Relaxed surfaces of ReO3 (Pm-3m)

Miller indices refer to the conventional cell with roughly a = 3.7 Å. A slab's termination, or an adsorbate's site, needn't be the most stable one. Unless it was free, the lattice is the bulk crystal's, which may come from another functional.

A (100) slab with O added as an adsorbate (25 O and 8 Re atoms), relaxed in RPBE with the first 22 atoms held:
33
Lattice="7.586 0 0 0 7.586 0 0 0 22.106" pbc="T T F"
O 0 0.99 5.288
O 3.793 0.99 5.288
Re 0 0.989 6.992
Re 3.793 0.989 6.992
O 1.897 0.989 7.126
O 5.69 0.989 7.126
O 0 2.642 7.82
O 3.793 2.642 7.82
O 0 6.92 7.817
O 3.793 6.92 7.817
O 0 4.781 9.624
O 3.793 4.781 9.624
Re 0 2.885 9.805
O 1.897 2.885 9.806
Re 3.793 2.885 9.805
O 5.69 2.885 9.806
Re 0 6.678 9.801
O 1.897 6.678 9.8
Re 3.793 6.678 9.801
O 5.69 6.678 9.8
O 0 0.988 9.982
O 3.793 0.988 9.982
O 0.03 2.95 11.54
O 3.691 3.198 11.839
O 3.769 6.311 11.84
O 7.574 6.665 11.772
O 5.9 4.688 12.395
Re 4.22 4.738 12.674
O 1.753 4.929 13.247
Re 0.774 6.364 13.402
O 1.775 0.108 13.813
O 4.111 4.722 14.375
O 7.197 6.165 14.646

A (111) slab (42 O and 14 Re atoms), relaxed in r2SCAN:
56
Lattice="5.2974 0 0 0 9.1753 0 0 0 29.6585" pbc="T T F"
O 2.587 1.527 6.88
O 5.133 5.704 6.942
O 0.002 8.249 7.836
Re 5.273 6.625 8.358
Re 2.533 1.395 8.562
O 2.604 8.893 9.09
O 1.122 2.151 9.244
O 3.826 2.263 9.334
O 5.228 4.434 9.292
O 1.489 6.498 9.286
O 3.927 6.635 9.507
Re 5.197 3.203 10.537
Re 2.557 7.56 10.612
O 1.181 8.422 11.437
O 5.189 1.579 11.539
O 1.253 3.843 11.541
O 3.835 8.465 11.528
O 3.902 3.898 11.574
O 2.531 6.148 11.727
Re 5.197 0.023 12.629
Re 2.55 4.576 12.726
O 5.204 7.599 13.649
O 1.244 0.739 13.72
O 3.892 0.751 13.747
O 2.557 3.015 13.715
O 1.204 5.282 13.804
O 3.875 5.3 13.815
Re 2.559 1.529 14.829
Re 5.197 6.117 14.829
O 3.875 6.934 15.843
O 2.557 0.044 15.944
O 1.244 2.32 15.938
O 3.892 2.307 15.911
O 1.204 6.952 15.854
O 5.204 4.634 16.009
Re 2.55 7.658 16.933
Re 5.197 3.036 17.029
O 2.531 6.086 17.932
O 5.189 1.48 18.12
O 3.835 3.769 18.13
O 3.902 8.336 18.084
O 1.253 8.391 18.117
O 1.181 3.812 18.221
Re 2.557 4.674 19.047
Re 5.197 9.031 19.121
O 3.927 5.599 20.151
O 3.826 0.796 20.324
O 1.122 0.907 20.414
O 1.489 5.735 20.373
O 5.228 7.8 20.366
O 2.604 3.341 20.568
Re 2.533 1.663 21.096
Re 5.273 5.608 21.3
O 0.002 3.985 21.823
O 5.133 6.53 22.717
O 2.587 1.532 22.779

A (111) slab (21 O and 7 Re atoms), relaxed in r2SCAN with the first 12 atoms held:
28
Lattice="5.2974 0 0 2.6487 4.5876 0 0 0 28.5771" pbc="T T F"
Re 2.649 1.529 11.585
O 1.324 0.765 12.667
O 3.973 0.765 12.667
O 2.649 3.058 12.667
Re 0 0 13.748
O 5.297 1.529 14.829
O 3.973 3.823 14.829
O 6.622 3.823 14.829
Re 5.297 3.058 15.911
O 2.649 0 16.992
O 1.324 2.294 16.992
O 3.973 2.294 16.992
Re 0 0 7.607
O 5.297 1.656 8.08
O 4.083 3.76 8.08
O 6.512 3.76 8.08
Re 5.297 3.058 9.487
O 2.649 0.008 10.455
O 1.331 2.29 10.455
O 3.966 2.29 10.455
Re 2.649 1.529 18.317
O 1.327 0.766 19.148
O 3.97 0.766 19.148
O 2.649 3.055 19.148
Re 0 0 20.737
O 5.297 1.539 21.439
O 3.981 3.818 21.439
O 6.613 3.818 21.439

A (110) slab (18 O and 6 Re atoms), relaxed in r2SCAN:
24
Lattice="3.7458 0 0 0 5.2974 0 0 0 30.4121" pbc="T T F"
O 0 3.018 7.256
Re 0 2.671 8.909
O 1.873 2.654 8.991
O 0 0.975 9.562
O 0 3.887 10.229
Re 0 0.17 11.348
O 1.873 0.184 11.308
O 0 1.686 12.365
O 0 4.34 12.78
Re 0 2.815 13.92
O 1.873 2.814 13.899
O 0 1.323 15.029
O 0 3.972 15.383
Re 0 0.167 16.492
O 1.873 0.166 16.513
O 0 1.692 17.633
O 0 4.335 18.047
Re 0 2.819 19.064
O 1.873 2.833 19.105
O 0 1.239 20.183
O 0 3.624 20.85
O 1.873 0.006 21.421
Re 0 0.023 21.503
O 0 0.37 23.156

A (100) slab (24 O and 8 Re atoms), relaxed in r2SCAN:
32
Lattice="5.2974 0 0 0 5.2974 0 0 0 29.5032" pbc="T T F"
O 0 0 7.131
Re 0 0 8.832
O 1.352 1.352 8.989
O 3.945 1.352 8.989
O 1.352 3.945 8.989
O 3.945 3.945 8.989
Re 2.649 2.649 9.291
O 0 0 10.88
O 2.649 2.649 11.019
Re 0 0 12.7
O 1.326 1.326 12.851
O 3.971 1.326 12.851
O 1.326 3.971 12.851
O 3.971 3.971 12.851
Re 2.649 2.649 13.027
O 0 0 14.69
O 2.649 2.649 14.813
Re 0 0 16.476
O 1.322 1.322 16.652
O 3.975 1.322 16.652
O 1.322 3.975 16.652
O 3.975 3.975 16.652
Re 2.649 2.649 16.803
O 0 0 18.485
O 2.649 2.649 18.623
Re 0 0 20.212
O 1.297 1.297 20.514
O 4.001 1.297 20.514
O 1.297 4.001 20.514
O 4.001 4.001 20.514
Re 2.649 2.649 20.672
O 2.649 2.649 22.372

A (211) slab (21 O and 7 Re atoms), relaxed in r2SCAN:
28
Lattice="5.2974 0 0 0 6.4879 0 0 0 25.2245" pbc="T T F"
O 2.396 4.76 6.637
O 5.162 1.158 8.042
Re 2.615 4.252 8.233
O 4.162 3.477 8.455
O 1.442 3.073 8.719
O 2.485 5.573 9.366
Re 5.19 1.993 9.541
O 3.764 1.17 10.29
O 1.117 1.012 10.415
O 5.192 3.274 10.994
Re 2.529 0.026 11.161
O 3.894 5.425 11.829
O 1.237 5.381 11.883
O 2.543 1.081 12.612
Re 5.202 4.325 12.612
O 1.237 3.27 13.342
O 3.894 3.225 13.395
Re 2.529 2.136 14.064
O 5.192 5.376 14.23
O 1.117 1.15 14.809
O 3.764 0.993 14.935
Re 5.19 0.17 15.683
O 2.485 3.078 15.858
O 1.442 5.578 16.505
O 4.162 5.174 16.769
Re 2.615 4.399 16.991
O 5.162 1.005 17.183
O 2.396 3.89 18.588
